Relaxed structures: amorphous As25Te49Se26

A learned potential made each cell by melting and quenching, and DFT then relaxed it at 0 K.

A cell of the glass, with its volume free (As24Se25Te47), relaxed in r2SCAN+rVV10:
96
Lattice="14.6624 0 0 0 14.6624 0 0 0 14.6624" pbc="T T T"
Te 3.346 2.237 0.333
Te 9.584 6.352 0.31
Se 0.191 10.958 0.311
Se 6.704 4.26 0.374
Se 5.326 13.3 0.415
Se 8.852 0.005 0.54
Te 5.97 1.187 0.532
As 0.137 8.567 0.626
Te 13.419 3.829 1.135
Se 2.461 8.329 1.331
Te 2.623 5.783 1.373
Te 11.123 10.577 1.697
Te 8.038 8.933 1.978
Te 8.903 3.283 2.335
Te 11.766 5.961 2.33
As 13.581 11.324 2.312
Se 5.964 7.592 2.37
Te 13.615 13.939 2.431
Se 3.456 11.37 2.651
As 5.28 12.915 2.778
As 9.709 14.237 2.768
Se 10.833 1.685 2.928
Te 14.508 5.912 3.38
Te 7.418 11.35 3.39
Te 1.948 1.9 3.612
Te 13.972 2.588 3.89
As 7.239 2.376 4.138
Te 14.402 8.559 4.228
Se 7.883 0.051 4.264
Te 11.656 8.595 4.351
Te 3.285 4.127 4.524
Te 6.42 6.307 4.772
Te 12.456 13.462 4.94
As 2.937 11.237 5.004
Te 3.992 8.001 5.085
Se 1.689 13.295 5.391
Se 8.351 7.537 5.585
As 14.45 11.869 5.581
Te 10.845 4.169 6.068
As 6.618 10.019 6.089
Te 5.071 12.259 6.184
Se 5.141 1.227 6.413
Te 8.276 3.312 6.423
Se 14.205 2.055 6.619
As 0.646 6.038 6.578
As 3.486 2.972 6.919
Te 8.9 11.092 6.975
As 11.859 1.906 7.081
Te 2.386 7.903 7.343
Te 12.136 8.868 7.332
Se 4.876 4.782 7.669
Se 13.43 6.674 7.974
As 7.558 13.112 8.052
Te 14.206 11.495 8.234
Te 0.927 4.276 8.531
Te 11.638 12.984 8.488
As 5.38 0.529 8.73
As 7.409 6.681 8.702
Te 5.873 8.993 8.676
Se 9.324 14.511 8.71
Te 1.551 13.647 8.977
Te 3.356 11.526 9.116
As 12.335 3.083 9.223
Se 9.384 7.67 9.485
Se 6.797 2.217 9.74
Te 3.197 1.355 9.944
As 8.203 9.906 9.919
As 5.09 3.913 9.963
Se 13.902 1.458 10.209
Te 12.642 9.135 10.289
Te 2.231 6.002 10.366
Te 6.574 12.331 10.518
Te 10.156 2.668 10.613
Te 10.915 11.176 10.747
Te 6.747 5.68 11.039
As 12.273 0.042 11.263
As 1.938 10.784 11.259
Se 12.907 5.045 11.714
Te 8.619 13.655 11.93
As 1.134 14.225 11.915
Se 13.751 12.964 12.078
Te 3.448 8.847 12.191
Te 1.513 4.136 12.309
Te 7.75 8.926 12.406
Se 2.667 12.549 12.736
As 3.984 3.49 12.776
As 11.251 3.694 12.781
Se 0.144 7.869 12.969
Se 10.988 7.816 13.373
Te 5.531 10.207 13.41
Te 12.285 1.327 13.703
As 12.969 6.48 13.713
Se 10.942 11.805 14.058
Te 0.417 1.248 14.235
Te 4.829 5.712 14.155
As 8.609 12.411 14.277

A cell of the glass, with its volume free (As26Se27Te51), relaxed in r2SCAN+rVV10:
104
Lattice="14.9815 0 0 0 14.9815 0 0 0 14.9815" pbc="T T T"
As 3.22 6.425 0.02
As 10.072 11.528 0.14
Te 4.613 3.241 0.606
As 8.439 9.601 0.628
Te 8.6 4.869 0.694
Se 5.398 7.265 0.673
As 4.898 9.626 0.808
Te 12.069 3.513 0.964
Te 1.276 2.176 1.187
Se 12.051 10.836 1.276
Te 13.547 7.239 1.606
Te 9.521 13.572 1.739
As 14.885 4.897 1.822
Se 10.05 8.384 1.927
Te 7.891 2.518 2.056
Se 6.763 10.286 2.217
Te 1.383 11.929 2.434
Te 2.212 6.192 2.476
Se 4.146 14.894 2.66
As 8.688 6.563 2.763
Te 12.129 0.843 3.055
As 3.863 12.55 3.234
Se 0.782 0.808 3.393
Te 10.927 5.677 3.858
Te 5.738 4.761 3.968
Te 9.63 1.614 4.09
Te 3.383 3.316 4.091
Se 14.473 4.282 4.138
Te 1.232 9.875 4.185
Te 12.898 12.541 4.181
Te 9.522 12.425 4.261
As 14.017 1.945 4.571
Te 4.818 7.305 4.629
Se 13.597 10.233 4.904
As 4.172 0.733 4.962
Te 6.915 12.985 4.972
Te 6.718 0.696 5.712
Te 10.637 8.877 5.676
As 3.792 12.983 5.708
As 9.79 4.842 6.077
Se 1.622 6.571 6.171
Te 7.151 7.544 6.239
Te 14.031 6.867 6.253
Te 3.789 10.337 6.315
Te 1.332 13.645 6.337
As 12.987 13.983 6.525
Se 10.759 14.959 6.58
Se 11.892 3.823 6.761
Te 2.655 3.876 6.972
Te 10.231 10.993 7.496
Te 9.981 7.003 7.67
Te 1.175 9.972 7.902
As 10.889 1.999 7.972
Te 14.769 2.662 8.004
Te 7.106 4.09 8.121
As 5.656 6.316 8.096
Te 3.822 1.511 8.152
Te 5.885 10.666 8.341
Te 12.647 12.06 8.25
Te 13.733 8.408 8.533
Te 5.5 13.326 8.539
Te 2.535 7.665 8.638
As 1.863 14.797 8.67
Se 12.829 1.439 9.262
Se 3.241 13.158 9.783
Se 6.689 7.55 9.926
Te 8.217 1.521 10.033
Te 0.303 4.588 9.975
As 6.105 3.151 10.345
Se 3.882 5.274 10.274
Te 13.027 6.121 10.333
Te 10.566 9.524 10.463
Se 3.45 8.876 10.993
Te 9.068 11.875 10.959
As 8.815 5.734 11.309
Se 0.296 0.987 11.421
Te 7.184 14.425 11.466
As 4.963 6.91 11.561
Se 0.043 9.668 11.679
Te 11.143 4.325 12.112
Te 11.534 12.791 12.144
Te 11.152 0.514 12.178
Se 7.047 4.412 12.241
As 1.537 7.899 12.209
Se 3.83 0.639 12.442
As 14.557 2.982 12.521
As 1.5 12.717 12.575
As 3.958 3.001 13.147
Se 8.477 7.241 13.141
Te 10.74 8.579 13.064
As 1.647 0.129 13.245
As 5.103 12.336 13.173
Se 1.602 3.798 13.591
Se 5.804 10.068 13.577
As 6.969 0.541 13.848
Te 13.644 10.034 14.038
Te 14.249 12.76 14.011
Se 13.917 6.56 14.143
Te 9.525 1.133 14.369
As 11.658 5.655 14.374
Se 3.011 12.273 14.43
Se 2.035 8.504 14.495
Se 6.58 13.319 14.844
Te 13.779 1.569 14.852

A cell of the glass, with its volume free (As24Se25Te47), relaxed in r2SCAN+rVV10:
96
Lattice="14.6967 0 0 0 14.6967 0 0 0 14.6967" pbc="T T T"
As 13.492 7.465 0.02
Se 8.894 4.801 0.077
Te 6.862 12.57 0.141
Te 1.431 7.58 0.271
As 10.233 14.212 0.339
Te 5.268 7.929 0.645
Te 3.726 11.915 1.176
Te 9.104 8.506 1.294
Te 12.797 9.677 1.319
Te 14.347 13.514 1.335
Te 11.037 1.861 1.607
Te 1.002 11.126 1.65
Se 12.965 5.797 1.728
As 8.145 14.284 1.678
As 7.68 5.572 1.97
Se 0.248 2.586 2.363
As 0.5 5.493 2.57
As 3.066 0.534 2.748
Te 7.48 3.052 2.745
Se 5.649 9.167 2.876
Te 11.316 12.662 2.891
Se 0.426 7.986 3.179
Te 9.742 6.677 3.266
Se 5.319 14.52 3.372
Te 3.124 3.05 3.511
Se 8.838 12.836 3.509
As 12.037 0.459 3.61
Se 3.378 6.45 4.137
As 2.472 8.666 4.238
As 5.649 7.219 4.337
As 13.758 2.656 4.419
Te 1.35 14.007 4.414
Te 5.606 3.43 4.739
Se 10.573 9.82 4.713
Se 10.104 1.016 4.952
Te 14.649 5.103 5.155
As 8.488 8.753 5.331
Te 10.932 3.578 5.534
As 5.632 13.714 5.595
Te 4.042 11.741 5.653
Te 14.009 9.555 5.917
Te 0.624 1.278 6.123
Te 12.033 6.403 6.098
Te 8.411 4.603 6.55
As 10.196 11.44 6.501
Se 1.646 8.759 6.557
Te 5.313 8.483 6.676
Se 7.909 10.711 6.729
Te 13.698 12.114 6.933
Te 4.365 1.127 7.197
Te 8.472 0.458 7.417
Te 9.346 7.113 7.361
Te 5.434 5.952 7.883
Se 12.203 0.354 8.092
Te 2.02 4.299 8.113
As 13.544 6.655 8.286
Se 10.668 10.071 8.45
Te 14.029 4.087 8.645
Te 4.373 11.991 8.614
Te 2.592 14.133 8.602
As 13.041 10.417 8.832
Te 6.343 1.239 9.142
As 10.257 1.016 9.295
Se 10.509 3.457 9.303
As 3.924 6.723 9.969
Te 13.928 0.976 10.056
Te 11.666 7.019 10.243
Se 1.31 10.325 10.277
Se 3.175 4.5 10.398
As 0.33 12.752 10.408
Se 12.679 12.122 10.664
Te 6.835 10.468 10.849
Te 9.046 12.04 11.209
Te 4.966 12.407 11.523
As 10.55 3.589 11.695
Te 5.872 6.853 11.816
Te 12.634 5.192 12.042
Se 6.201 4.365 12.088
Te 11.52 1.102 12.204
Te 4.109 1.003 12.308
Se 0.553 2.552 12.262
Se 9.312 7.779 12.287
Se 1.536 7.489 12.354
As 1.31 9.86 12.561
Se 0.924 13.135 12.711
Se 9.124 0.919 13.355
Te 12.584 10.598 13.371
As 13.382 13.136 13.588
Te 4.132 10.166 13.746
As 2.237 1.972 13.857
Te 9.306 11.492 13.895
Se 2.99 4.285 14.112
As 10.225 6.903 14.196
Te 13.271 2.106 14.346
As 5.358 4.179 14.373
Te 5.734 1.552 14.507

A cell of the glass, with its volume free (As26Se27Te51), relaxed in r2SCAN+rVV10:
104
Lattice="15.101 0 0 0 15.101 0 0 0 15.101" pbc="T T T"
Se 2.898 5.237 0.047
As 4.347 3.238 0.246
Te 11.138 12.264 0.259
Se 6.876 13.559 0.261
Te 2.778 14.452 0.327
Te 6.844 9.786 0.603
Te 14.824 3.626 0.818
Te 12.056 9.765 0.871
Te 6.426 6.042 1.449
As 3.385 8.246 1.393
Te 13.741 0.582 1.504
Se 0.466 11.193 1.582
Te 5.291 0.476 1.696
Se 8.063 4.093 1.87
Te 1.011 7.341 2.148
As 8.118 13.004 2.254
Te 1.151 0.162 2.51
Se 3.961 2.636 2.495
As 11.884 4.29 2.721
Te 3.533 10.432 2.818
Te 8.186 0.511 2.942
Te 9.813 5.962 3.049
Te 12.823 13.31 3.029
Te 9.613 9.791 3.172
As 6.087 10.019 3.157
Te 15.099 9.532 3.488
Se 6.349 12.373 3.747
Te 5.031 6.227 3.82
Se 13.404 5.658 4.004
Te 11.159 2.246 4.222
Te 11.309 8.145 4.588
Te 10.515 12.593 4.777
Te 3.677 14.588 4.86
Te 14.71 13.383 5.117
Te 0.468 4.654 5.248
Te 15.001 1.97 5.407
Te 7.024 7.165 5.498
Te 7.734 0.191 5.679
Te 8.195 4.694 5.763
Te 8.483 10.657 6.031
Te 5.3 1.421 6.139
Se 2.419 8.076 6.065
As 2.283 10.553 6.123
As 11.726 3.683 6.388
Te 11.125 14.62 6.587
Se 4.579 10.479 6.891
Te 2.658 3.258 7.132
As 14.273 7.452 7.14
As 12.991 12.851 7.148
Te 10.279 8.622 7.159
Te 2.462 13.716 7.199
As 13.244 1.965 7.354
Se 4.444 5.009 7.824
Se 14.109 9.798 7.879
As 4.892 12.642 7.903
Te 6.718 3.858 8.049
Se 12.225 6.606 7.995
Se 10.057 3.129 8.061
As 1.257 10.342 8.423
As 2.444 8.094 8.499
Te 7.415 10.859 8.686
As 14.269 3.691 8.804
Se 8.078 14.808 8.874
Se 0.588 6.705 8.962
Se 13.8 14.115 9.041
Te 1.352 2.385 9.492
Se 10.651 12.27 9.616
Te 10.999 1.341 9.766
As 0.817 13.39 10.003
Se 4.293 11.82 10.104
As 8.397 12.777 10.201
As 6.686 1.072 10.327
As 12.379 3.464 10.507
Se 6.052 6.793 10.55
Te 9.91 6.493 10.551
As 11.054 8.837 10.746
Se 8.41 2.51 11.338
Te 0.51 11.16 11.337
Te 3.818 13.975 11.405
As 11.781 12.513 11.745
Se 13.241 8.515 11.836
Se 0.324 14.824 11.85
Se 4.532 3.568 11.924
As 7.796 6.879 12.18
As 13.365 6.154 12.256
Se 7.789 9.284 12.267
Te 4.391 6.104 12.386
Te 6.354 14.535 12.368
Se 11.638 14.868 12.369
Te 13.742 2.646 12.578
As 10.067 9.321 12.993
As 9.827 11.785 13.099
Se 0.44 6.563 13.217
Te 6.911 3.258 13.306
Te 14.857 12.704 13.558
Te 2.832 1.576 13.746
As 1.118 4.271 13.735
Te 9.386 14.838 13.827
Te 3.089 9.16 13.958
Se 11.968 5.972 14.234
Te 4.906 11.244 14.394
As 12.439 3.666 14.701
Te 14.585 9.895 14.688
Te 9.266 2.338 14.986

A cell of the glass, with its volume free (As24Se25Te47), relaxed in r2SCAN+rVV10:
96
Lattice="14.5552 0 0 0 14.5552 0 0 0 14.5552" pbc="T T T"
Te 1.323 2.529 0.038
Se 6.796 4.377 0.015
Te 0.387 6.537 0.722
Te 7.049 7.858 0.719
As 11.782 1.414 0.871
Te 1.158 11.287 1.01
As 8.988 13.32 1.18
As 11.377 6.59 1.338
As 3.992 5.036 1.441
Te 9.216 1.429 1.504
Te 4.16 1.511 1.47
Se 9.731 10.199 1.522
Se 0.503 13.762 1.54
As 12.606 3.499 1.963
Se 9.408 5.283 1.973
Te 4.652 7.561 2.167
Te 4.314 12.121 2.223
Se 1.751 5.235 2.449
Te 13.697 10.129 2.586
As 7.822 9.374 2.731
Te 6.124 14.163 2.764
As 11.321 7.96 3.4
As 10.679 3.974 3.493
As 1.364 1.934 3.596
Te 4.856 3.83 3.583
Te 10.226 12.815 3.579
As 1.619 13.969 3.647
Te 13.318 1.973 3.962
As 9.002 7.684 4.168
Te 12.024 5.89 4.833
Te 7.796 12.397 4.786
Se 0.203 10.407 4.896
Te 5.124 6.337 5.017
Te 13.965 13.174 4.978
Se 4.248 10.194 5.204
Te 0.997 7.608 5.353
Se 9.629 9.382 5.832
Te 4.58 14.499 5.806
Se 1.985 2.161 5.94
Te 7.658 0.715 5.975
Te 8.004 3.625 6.095
Te 10.553 0.674 6.25
As 3.222 8.492 6.614
As 0.903 4.119 6.944
Se 13.127 3.478 7.032
As 3.639 11.802 7.022
Se 4.891 4.865 7.23
As 9.425 7.501 7.313
Te 13.689 8.045 7.449
Se 12.197 11.299 7.379
Te 0.368 14.043 7.422
Se 7.191 8.125 7.893
Te 6.148 11.511 7.922
Se 2.254 10.059 8.149
As 4.306 0.615 8.316
As 3.192 6.043 8.461
Te 9.077 3.975 8.564
Te 10.052 11.905 8.575
Te 10.458 1.459 8.869
As 14.016 12.018 8.901
As 1.475 2.771 9.025
As 12.704 4.605 9.123
Se 14.456 6.313 9.121
Te 6.581 13.942 9.215
As 6.661 6.25 9.263
Se 2.987 13.454 9.483
Te 10.772 7.914 9.59
Se 4.61 7.345 9.968
Se 3.032 4.247 10.103
Te 6.541 2.735 10.192
Se 14.064 3.096 10.441
As 10.782 10.379 10.581
Se 12.886 13.337 10.557
Se 4.958 10.756 10.991
As 4.799 13.201 11.209
Te 7.869 6.877 11.618
Te 1.358 8.834 11.625
Te 8.643 1.828 11.827
Se 8.734 10.562 11.825
Te 4.508 1.89 12.084
Se 13.717 9.87 12.328
As 9.201 12.939 12.257
Te 10.373 4.32 12.373
Te 12.426 6.445 12.428
Te 1.393 0.848 12.476
Te 14.368 12.446 12.486
Te 5.601 5.693 12.755
Te 11.848 1.992 12.853
Te 0.189 4.79 13.055
Se 7.117 13.217 13.38
Te 4.966 10.509 13.549
Te 6.614 1.764 14.012
Te 2.712 8.578 14.008
Se 10.794 12.969 14.146
Te 3.697 13.015 14.177
Te 10.46 8.423 14.259

A cell of the glass, with its volume free (As26Se27Te51), relaxed in r2SCAN+rVV10:
104
Lattice="15.0593 0 0 0 15.0593 0 0 0 15.0593" pbc="T T T"
As 11.463 10.107 0.034
Se 6.833 3.05 0.22
Se 3.785 6.768 0.795
Se 8.667 7.931 0.79
Te 2.73 13.29 0.841
Te 9.555 13.349 0.837
Se 14.465 5.005 0.92
As 3.451 9.177 0.886
As 1.697 4.205 0.981
Se 10.534 4.842 0.968
Se 12.379 8.229 1.2
Te 12.167 12.25 1.412
Te 4.744 14.998 1.61
As 7.774 6.018 1.889
Te 13.716 0.83 2.105
Te 14.979 10.571 2.221
Te 6.891 11.927 2.585
Te 11.194 1.557 2.838
As 13.403 4.269 2.967
Se 6.22 7.492 3.078
Te 1.26 13.015 3.217
Te 5.569 3.289 3.272
Te 1.008 7.101 3.263
Te 7.563 1.377 3.53
Te 9.212 10.688 3.675
Te 4.833 10.574 3.795
Se 9.242 5.985 3.867
Te 0.051 2.393 3.972
Se 10.22 14.517 4
Te 2.423 0.536 4.621
Te 3.113 5.395 4.624
Te 13.886 6.111 4.757
Te 12.532 9.647 4.884
Te 1.907 9.031 4.999
Te 6.148 14.512 5.007
As 7.462 7.051 5.077
Te 12.883 12.409 5.346
Te 5.674 4.332 5.829
Te 8.271 9.522 5.9
As 3.878 7.514 5.98
Te 3.968 12.057 5.986
As 10.158 0.418 6.225
Se 12.607 0.399 6.376
Te 11.645 4.215 6.454
Te 1.072 14.45 6.724
Te 10.555 6.755 6.918
As 12.735 8.308 7.167
Te 4.182 2.361 7.467
Te 0.71 3.909 7.464
Te 9.456 13.337 7.526
Te 6.211 0.505 7.557
Se 5.679 11.639 7.856
Te 13.758 12.262 8.014
Te 0.666 6.871 8.082
Se 3.202 6.917 8.229
Se 0.679 9.63 8.209
Te 8.286 3.684 8.401
Se 6.378 7.134 8.428
Te 13.26 3.775 8.688
As 13.082 14.825 8.662
Te 1.807 1.035 8.923
Te 11.883 9.811 9.176
As 4.363 10.234 9.328
Te 10.692 14.575 9.748
Te 6.302 4.899 9.79
Te 8.23 10.042 9.754
Te 3.457 13.979 9.949
As 9.656 6.675 10.034
As 6.08 8.674 10.278
Te 10.285 4.137 10.514
As 0.046 9.538 10.487
Se 11.8 7.634 10.615
Te 2.819 3.773 10.72
Se 14.893 11.966 10.992
Se 4.959 11.612 11.231
Se 2.228 8.99 11.588
Te 0.2 4.229 11.742
Se 12.633 0.64 11.779
As 12.596 11.845 11.827
Se 6.727 2.245 11.856
As 0.391 0.201 12.086
As 9.358 9.53 12.13
Se 8.266 14.167 12.295
Te 8.465 7.078 12.424
Te 3.068 14.817 12.536
Te 12.301 5.016 12.643
As 3.004 11.007 12.67
Te 4.158 4.611 13.035
As 8.17 3.553 13.282
As 14.881 2.207 13.447
Se 13.213 10.129 13.43
As 9.528 12.497 13.391
As 12.513 13.92 13.372
Se 9.913 1.925 13.564
Se 7.928 10.692 13.641
As 5.429 1.565 13.934
Se 4.665 9.899 14.003
Se 14.832 13.944 14.035
As 2.213 5.891 14.216
Te 6.456 14.185 14.31
As 11.676 3.269 14.488
As 10.689 6.954 14.844
Se 1.749 2.107 14.896
Te 1.048 9.64 14.933
